Relaxed structures: amorphous W75Cu15Hf10

A learned potential made each cell by melting and quenching, and DFT then relaxed it at 0 K.

A cell of the glass, with its volume free (Cu14Hf10W73), relaxed in r2SCAN:
97
Lattice="11.6493 0 0 0 11.6493 0 0 0 11.6493" pbc="T T T"
Cu 5.367 6.198 0.424
W 0.587 7.122 0.423
Cu 9.453 2.762 0.67
W 4.008 3.972 0.674
Cu 1.488 4.631 0.782
W 10.93 9.693 0.829
Cu 10.722 4.968 0.86
W 1.951 1.975 1.039
W 7.926 6.517 0.966
Cu 3.835 8.228 1.075
W 6.423 11.481 1.055
W 8.19 9.173 1.694
W 7.054 2.327 1.929
Hf 3.21 10.873 1.932
W 10.247 7.297 2.14
W 0.511 11.573 2.139
Hf 9.13 0.394 2.217
Cu 5.396 9.589 2.171
Cu 4.459 1.734 2.265
W 3.209 6.245 2.328
W 11.522 2.829 2.381
W 8.697 4.507 2.448
Hf 5.678 4.627 2.589
W 1.236 8.591 2.657
W 0.532 5.654 2.88
W 5.841 7.311 2.919
W 2.61 3.904 3.152
W 10.203 9.88 3.573
W 2.275 1.443 3.904
W 8.364 7.447 3.924
W 7.095 10.055 3.966
W 3.702 8.482 4.1
Cu 4.593 11.254 4.082
W 6.684 1.178 4.153
W 9.193 2.691 4.272
Cu 4.76 2.977 4.32
W 11.301 0.819 4.404
W 10.216 5.409 4.494
W 1.595 10.48 4.48
W 4.397 5.733 5.009
W 1.892 6.432 4.965
W 11.181 7.93 4.955
W 0.305 3.402 5.115
Hf 7.19 4.841 5.107
W 8.833 0.11 5.246
W 6.105 8.043 5.764
W 2.729 3.508 5.876
W 8.751 9.275 5.987
W 4.574 1.25 6.2
W 3.823 10.098 6.32
W 8.767 6.717 6.516
W 11.011 10.662 6.514
W 7.681 2.175 6.623
W 1.308 8.966 6.712
W 10.449 1.674 6.75
W 5.283 3.714 6.786
W 9.668 4.125 6.755
Hf 6.52 10.909 6.759
Hf 1.662 0.682 6.863
W 0.235 5.924 6.996
W 3.406 7.528 7.022
W 5.653 6.27 7.619
W 10.436 8.387 7.85
W 2.863 5.202 7.996
W 0.534 3.363 8.062
W 3.49 2.492 8.289
W 7.501 4.443 8.306
W 8.925 11.43 8.408
W 7.837 8.634 8.592
W 5.184 8.911 8.566
W 4.218 11.634 8.573
W 6.368 1.867 8.823
W 9.884 5.986 8.782
Cu 11.297 1.007 8.978
W 2.644 9.641 8.995
W 9.23 2.589 9.124
W 1.024 7.616 9.165
W 4.981 4.38 9.611
Hf 11.555 10.193 9.623
Cu 1.872 1.172 9.707
W 6.543 10.915 9.778
W 0.437 5.337 10.039
W 7.075 6.462 9.976
W 2.491 3.653 10.335
Hf 3.554 6.894 10.255
W 11.549 2.995 10.815
Cu 9.239 4.798 10.812
W 9.768 7.657 10.887
W 7.932 1.135 11.046
W 4.396 10.203 11.042
W 8.798 10.298 11.007
Hf 4.609 1.494 11.077
Hf 6.994 3.822 11.34
W 6.392 8.552 11.407
Cu 1.8 11.302 11.403
W 10.9 0.631 11.531
Cu 1.974 9.016 11.462

A cell of the glass, with its volume free (Cu16Hf10W77), relaxed in r2SCAN:
103
Lattice="11.8567 0 0 0 11.8567 0 0 0 11.8567" pbc="T T T"
W 6.474 5.371 0.2
W 0.703 9.425 0.242
Cu 3.898 1.17 0.315
Cu 7.803 2.924 0.3
W 9.341 5.06 0.359
Cu 3.132 10.025 0.548
W 10.461 2.254 0.787
W 8.434 7.356 1.181
Cu 2.509 7.711 1.197
W 8.547 0.342 1.313
W 1.525 2.4 1.349
W 1.804 5.29 1.452
W 10.146 9.495 1.457
W 5.5 10.99 1.499
W 11.506 6.939 1.562
W 3.956 3.646 1.686
Cu 4.361 6.295 1.938
W 11.632 11.684 1.868
W 5.987 1.842 1.953
Cu 7.647 9.739 1.966
Cu 6.217 7.811 2.262
W 11.359 4.048 2.425
Hf 2.672 11.75 2.582
W 8.587 3.079 2.839
Hf 6.558 5.113 2.819
W 4.126 9.195 2.78
W 1.119 9.135 2.855
W 9.491 5.754 3.204
W 7.496 0.421 3.738
W 10.152 1.208 3.715
Cu 2.093 4.291 3.675
W 0.762 1.924 3.803
W 9.321 10.401 3.812
W 3.491 2.281 3.92
Hf 2.878 6.993 4.041
W 10.593 8.256 3.957
W 0.259 6.014 4.171
W 8.013 7.678 4.242
W 6.391 9.856 4.198
W 6.101 2.601 4.513
W 0.167 10.995 4.542
W 4.803 0.019 4.597
W 5.522 7.453 4.788
W 10.626 3.883 5.044
W 2.987 9.95 4.991
W 7.801 4.904 5.151
Hf 4.49 4.706 5.29
W 8.545 2.338 5.59
W 0.865 8.267 5.567
W 2.244 0.584 5.656
Cu 9.159 11.748 5.977
W 9.886 6.806 6.116
Hf 1.689 3.457 6.154
W 11.458 1.128 6.345
W 8.097 9.366 6.438
W 6.604 0.596 6.599
W 4.281 2.033 6.641
W 5.532 9.535 6.642
W 10.775 9.667 6.603
Cu 2.312 6.021 6.712
Cu 11.769 5.335 6.92
Cu 4.778 6.476 7.132
W 3.141 8.489 7.116
W 6.421 3.612 7.324
W 9.285 4.342 7.352
Hf 7.35 6.64 7.422
W 1.232 10.625 7.41
W 3.773 11.225 7.878
W 9.014 1.705 7.996
W 11.459 3.021 8.115
Hf 0.434 7.528 8.213
W 1.898 1.707 8.323
W 3.793 4.129 8.379
W 9.325 11.003 8.529
W 9.271 8.379 8.642
Cu 11.472 0.472 8.926
W 6.802 11.167 8.879
W 5.586 8.657 9.035
W 1.345 4.757 9.127
W 3.243 6.863 9.128
Cu 6.848 1.959 9.159
W 10.182 5.824 9.304
W 4.416 1.392 9.416
W 5.617 5.73 9.512
W 11.69 9.711 9.558
W 7.801 4.356 9.737
W 2.578 9.288 9.774
Cu 9.971 3.293 10.228
W 7.758 7.029 10.391
Hf 1.819 0.03 10.63
W 8.908 1.005 10.55
Cu 0.194 2.111 10.604
W 4.693 10.779 10.599
W 2.575 3.064 10.858
W 1.169 6.987 10.918
W 5.341 3.242 10.958
W 10.387 7.761 11.079
Hf 7.836 9.875 11.142
W 3.546 5.449 11.326
W 10.672 11.238 11.296
W 6.43 0.73 11.379
W 0.033 4.589 11.556
Hf 4.979 8.036 11.721

A cell of the glass, with its volume free (Cu14Hf10W73), relaxed in r2SCAN:
97
Lattice="11.6553 0 0 0 11.6553 0 0 0 11.6553" pbc="T T T"
W 8.022 1.791 0.001
W 0.902 10.126 0.023
W 9.673 11.21 0.178
W 10.589 2.607 0.324
W 6.483 3.932 0.348
W 3.127 8.044 0.411
W 2.005 5.691 0.533
W 10.185 8.521 0.489
W 4.001 10.419 0.629
W 2.336 1.02 0.701
W 5.016 6.12 0.7
W 6.632 11.08 0.771
W 10.64 5.428 1.224
Hf 8.013 6.513 1.252
W 1.037 3.578 1.644
W 11.56 0.728 1.677
Hf 3.854 3.423 1.654
Cu 8.576 3.571 1.886
W 0.878 7.852 1.913
W 8.227 9.425 2.197
W 6.327 2.006 2.291
W 5.575 8.162 2.299
W 8.826 0.689 2.519
W 1.739 10.623 2.489
W 10.768 9.995 2.598
W 4.255 0.378 2.66
W 6.204 5.054 2.9
Cu 10.084 7.576 2.978
Hf 3.225 6.074 3.171
Cu 6.568 11.017 3.283
W 1.926 1.646 3.424
Hf 10.705 2.839 3.501
W 0.239 5.799 3.497
W 3.255 8.833 3.452
W 9.201 5.212 3.731
W 7.705 7.449 3.974
W 7.713 2.78 4.323
W 4.792 3.475 4.385
W 11.568 11.534 4.54
W 1.839 3.923 4.609
W 0.688 8.707 4.581
W 2.781 11.144 4.915
W 5.137 7.005 5.033
Cu 9.379 1.05 5.112
W 5.33 9.591 5.076
Hf 8.432 10.246 5.102
Hf 5.763 0.723 5.314
W 7.194 5.241 5.539
W 10.153 7.125 5.668
W 10.874 4.587 5.9
W 0.387 2.077 5.976
W 1.194 6.294 6.004
W 3.324 2.12 6.168
W 2.751 8.405 6.193
W 3.714 5.125 6.286
Cu 10.616 9.692 6.331
W 8.96 3.137 6.547
W 7.216 7.765 6.53
W 5.97 3.236 6.8
W 1.195 10.706 7.108
W 10.596 0.431 7.345
W 3.812 10.794 7.304
W 7.811 1.059 7.407
W 6.434 10.367 7.415
W 1.437 4.08 7.538
W 4.761 8.181 7.69
W 0.453 8.192 7.79
W 9.363 7.995 7.945
W 8.438 5.41 7.981
W 5.645 5.644 7.969
W 1.744 1.466 8.121
Cu 11.112 5.897 8.146
Cu 8.883 10.45 8.086
W 5.096 1.123 8.366
Cu 3.866 3.488 8.389
Hf 10.677 3.039 8.751
Hf 2.578 6.192 8.936
Cu 6.97 8.277 9.064
W 6.981 3.041 9.337
W 2.541 9.027 9.309
W 11.176 10.04 9.414
Cu 9.564 0.844 9.625
W 7.208 11.622 9.834
W 5.022 10.13 9.869
W 2.708 11.568 9.946
Cu 4.68 7.37 10.067
W 9.532 6.806 10.25
Cu 8.689 9.405 10.242
W 6.872 5.976 10.288
Cu 4.557 4.498 10.371
W 0.183 4.969 10.415
Cu 0.239 0.849 10.463
Hf 2.202 3.105 10.519
W 0.504 7.53 10.691
W 8.998 4.332 10.945
Hf 5.001 1.457 11.244
W 6.533 8.594 11.562

A cell of the glass, with its volume free (Cu16Hf10W77), relaxed in r2SCAN:
103
Lattice="11.8712 0 0 0 11.8712 0 0 0 11.8712" pbc="T T T"
W 5.369 4.782 0.045
W 1.646 8.022 0.176
W 7.88 3.887 0.544
W 3.014 3.231 0.725
W 4.872 7.365 0.674
W 2.99 0.534 0.807
Cu 3.834 9.767 0.756
Cu 1.175 5.359 1.052
W 6.951 9.002 1.157
Cu 7.518 1.39 1.413
Cu 0.315 3.119 1.544
W 9.297 7.434 1.51
W 9.414 9.997 1.519
Hf 0.24 10.361 1.527
W 5.377 11.844 1.781
Hf 10.008 1.386 1.947
W 10.242 4.89 1.947
W 5.724 3.14 2.114
W 6.974 5.901 2.133
Cu 11.858 7.468 2.055
Cu 0.934 0.932 2.351
W 3.945 5.252 2.472
W 2.932 7.796 2.611
Cu 5.105 9.506 2.949
Cu 1.982 3.076 3.109
Hf 2.634 10.721 3.283
W 3.994 1.652 3.444
W 8.42 3.828 3.493
Hf 1.166 5.542 3.528
Hf 7.896 11.045 3.519
Cu 7.913 8.21 3.601
W 5.357 7.191 3.796
W 6.869 1.767 4.001
W 10.487 9.015 3.958
W 10.882 11.495 4.014
W 10.253 6.43 4.142
W 11.249 3.577 4.167
W 5.482 4.317 4.544
W 5.358 11.496 4.531
W 1.039 8.068 4.561
W 0.84 1.234 4.832
W 7.579 5.953 4.925
W 9.514 1.774 5.119
W 3.309 6.295 5.226
W 3.772 9.295 5.466
Hf 2.7 3.348 5.661
W 3.15 0.28 5.798
W 6.52 9.203 5.753
Cu 5.12 1.957 5.9
W 9.32 10.405 6.038
W 9.723 4.744 6.103
Hf 0.691 10.39 6.187
W 7.552 0.444 6.315
W 7.288 3.377 6.268
W 8.757 7.904 6.279
W 0.861 5.579 6.403
W 5.659 6.688 6.56
W 11.6 2.946 6.676
W 11.34 7.703 6.78
Cu 10.747 0.464 7.065
W 2.166 8.133 7.229
W 5.162 11.37 7.22
W 5.011 4.23 7.363
W 1.401 1.133 7.53
W 7.79 5.473 7.937
W 9.07 2.678 7.971
W 3.248 5.998 8.132
W 4.87 8.811 8.092
W 4.149 1.756 8.335
W 1.823 3.697 8.315
W 2.73 10.768 8.258
W 9.977 9.702 8.514
W 7.442 7.954 8.57
W 7.228 10.486 8.584
W 10.976 4.684 8.698
W 6.724 1.216 8.865
Cu 9.267 0.235 9.016
W 9.99 7.147 9.02
W 0.637 9.024 9.183
W 11.347 2.126 9.336
W 0.911 6.485 9.411
W 0.115 11.516 9.36
W 6.649 3.756 9.58
W 5.367 6.352 9.56
W 3.817 3.881 9.962
W 3.289 8.361 10.045
Cu 8.96 4.667 10.105
W 2.361 1.372 10.22
Hf 4.657 11.145 10.263
Cu 5.905 8.839 10.587
W 8.598 1.908 10.801
W 1.076 3.826 10.764
W 8.503 9.319 10.864
W 1.852 10.622 11.105
Hf 7.645 6.603 11.184
W 2.93 5.89 11.25
W 7.342 11.532 11.313
Cu 10.167 11.522 11.316
Hf 5.505 1.881 11.423
W 10.998 8.661 11.376
W 10.979 6.079 11.493
W 10.496 3.454 11.63
Cu 0.287 1.135 11.798

A cell of the glass, with its volume free (Cu14Hf10W73), relaxed in r2SCAN:
97
Lattice="11.655 0 0 0 11.655 0 0 0 11.655" pbc="T T T"
W 8.491 9.241 0.067
W 7.223 2.26 0.195
Hf 10.719 11.329 0.252
W 6.986 4.989 0.369
W 1.907 0.553 0.503
W 9.368 3.927 0.452
W 4.086 5.767 0.54
Hf 4.931 0.848 0.606
W 6.371 7.456 0.565
W 5.765 9.892 0.575
W 0.201 3.062 0.853
W 11.009 8.157 0.884
W 2.839 2.997 1.056
Cu 9.328 1.533 1.386
Cu 1.65 5.249 1.405
W 8.859 6.742 1.621
W 1.909 7.763 1.741
W 7.77 11.148 1.718
W 3.247 10.341 1.771
W 5.469 3.454 1.876
Cu 0.542 10.253 2.356
W 4.461 8.019 2.511
W 9.512 9.433 2.674
W 11.003 5.433 2.754
W 8.163 4.257 2.949
W 6.291 5.991 2.878
W 1.139 1.037 3.022
W 3.765 4.914 3.07
W 3.855 1.698 3.193
W 10.369 2.834 3.215
W 6.999 8.752 3.227
Hf 7.093 1.608 3.279
W 5.316 10.935 3.279
W 1.405 3.673 3.526
Cu 11.572 8.104 3.452
W 10.033 0.148 3.612
W 1.911 6.381 3.955
W 2.605 9.161 4.084
W 9.062 6.823 4.21
W 4.761 6.873 4.928
Cu 2.997 11.636 4.935
Hf 5.408 3.714 4.96
Cu 9.565 4.533 5.078
W 0.526 10.476 5.129
W 7.656 10.922 5.089
W 0.003 1.838 5.348
W 9.674 9.122 5.276
W 4.853 9.545 5.431
W 8.652 2.166 5.515
W 2.708 2.499 5.517
Cu 7.334 5.426 5.589
W 5.538 0.867 5.745
W 0.198 7.166 5.713
W 0.186 4.546 5.803
W 2.721 5.072 6.131
Hf 7.081 8.111 6.225
W 10.069 11.53 6.403
W 2.67 7.697 6.53
Cu 6.573 3.022 7.137
W 2.937 10.224 7.112
W 5.224 5.729 7.19
Hf 9.644 6.833 7.227
Cu 8.729 4.319 7.281
W 0.981 0.597 7.36
W 0.094 9.288 7.395
W 3.628 1.015 7.58
W 5.998 10.684 7.631
W 10.283 2.337 7.733
W 7.949 0.855 7.811
W 1.347 3.247 7.935
W 8.701 9.706 7.914
Cu 4.648 8.348 8.078
W 4.131 3.572 8.197
Cu 7.447 6.315 8.316
Hf 0.649 6.122 8.367
W 10.283 11.431 9.048
W 3.319 6.044 9.051
W 2.222 8.58 9.097
W 5.749 1.431 9.296
Hf 7.471 3.868 9.458
Hf 6.7 8.601 9.567
W 1.302 11.009 9.557
W 10.583 4.188 9.652
W 4.306 10.719 9.838
Hf 10.866 8.619 9.884
W 2.993 1.744 10.046
W 0.195 1.792 10.02
Cu 5.704 6.071 9.985
Cu 9.212 1.827 10.242
W 7.357 11.342 10.375
W 1.845 4.275 10.539
W 8.794 6.595 10.616
W 4.858 3.583 10.815
Cu 1.694 6.884 10.982
W 4.023 8.233 11.084
W 11.191 5.711 11.602
W 1.538 9.518 11.586

A cell of the glass, with its volume free (Cu16Hf10W77), relaxed in r2SCAN:
103
Lattice="11.8631 0 0 0 11.8631 0 0 0 11.8631" pbc="T T T"
W 3.435 0.59 0.116
W 9.015 10.474 0.193
W 3.789 3.262 0.372
W 10.133 7.873 0.849
W 7.031 8.845 0.98
W 0.121 5.573 1.108
W 2.751 5.868 1.14
W 11.549 10.039 1.065
W 5.856 1.636 1.404
Cu 10.941 2.435 1.442
W 9.523 5 1.42
W 5.337 6.418 1.631
W 3.702 8.31 1.58
W 1.546 3.382 1.666
W 2.165 10.375 1.694
W 6.766 4.39 1.879
W 4.783 10.734 1.891
W 0.874 0.723 1.986
W 1.14 7.753 2.427
W 7.3 11.424 2.426
W 9.947 11.811 2.397
Hf 8.617 2.44 2.464
W 7.923 6.841 2.467
W 3.527 1.201 2.675
W 4.109 4.02 2.908
W 9.159 9.264 2.998
W 6.045 8.732 3.345
W 11.002 4.074 3.522
W 10.627 6.869 3.461
W 1.442 5.241 3.822
W 0.02 9.735 3.754
W 6.102 2.573 3.894
W 3.61 6.762 4.062
W 11.13 1.475 4.24
W 8.471 4.795 4.178
Cu 2.027 11.57 4.181
W 6.027 5.67 4.348
W 3.042 9.259 4.25
W 1.842 2.589 4.369
Cu 5.048 11.043 4.365
Cu 8.452 0.956 4.585
W 8.001 7.404 5.053
Cu 3.952 1.354 5.216
W 1.016 7.498 5.189
Hf 7.724 10.32 5.232
Cu 6.259 0.725 5.541
W 10.427 11.127 5.47
Cu 9.39 3.009 5.62
W 4.163 4.077 5.604
W 5.329 8.73 5.793
W 10.904 5.924 5.915
W 10.239 8.523 5.956
W 0.994 0.735 6.186
W 0.138 3.506 6.15
W 6.667 3.321 6.326
W 0.853 9.824 6.364
Hf 3.545 11.033 6.647
W 2.191 5.52 6.897
W 5.172 6.359 6.921
W 3.032 8.135 6.885
Cu 10.577 1.343 6.963
Hf 8.382 5.448 7.066
W 8.061 1.087 7.248
W 2.604 2.589 7.157
Cu 6.199 10.881 7.306
W 7.439 8.367 7.483
W 5.174 1.58 7.685
W 9.215 10.329 7.883
Cu 9.68 3.156 8.137
Cu 11.692 11.345 8.243
W 0.697 7.353 8.313
W 4.496 4.232 8.435
W 11.367 5.027 8.373
Cu 9.755 7.449 8.487
Cu 1.964 0.361 8.559
W 0.467 2.446 8.733
W 5.033 9.058 8.701
W 7.206 3.333 8.89
W 2.097 9.622 8.915
W 6.566 6.379 9.083
W 7.216 0.028 9.429
W 4.252 11.677 9.411
Hf 9.915 0.843 9.547
Hf 3.43 6.855 9.493
Cu 9.024 5.082 9.552
W 3.099 2.335 9.794
W 7.939 9.173 10.001
Hf 11.035 9.453 10.042
Hf 1.61 4.721 10.342
W 5.671 1.911 10.556
W 11.008 6.478 10.64
W 5.252 4.904 10.901
W 1.329 11.237 10.933
Hf 10.641 3.526 10.971
W 5.423 7.795 11.121
W 3.602 9.707 11.15
Cu 1.013 1.994 11.407
W 1.264 7.965 11.439
W 7.649 3.537 11.493
Hf 7.925 6.405 11.478
W 6.067 10.993 11.508
W 8.222 1.075 11.848
Cu 10.919 0.491 11.861
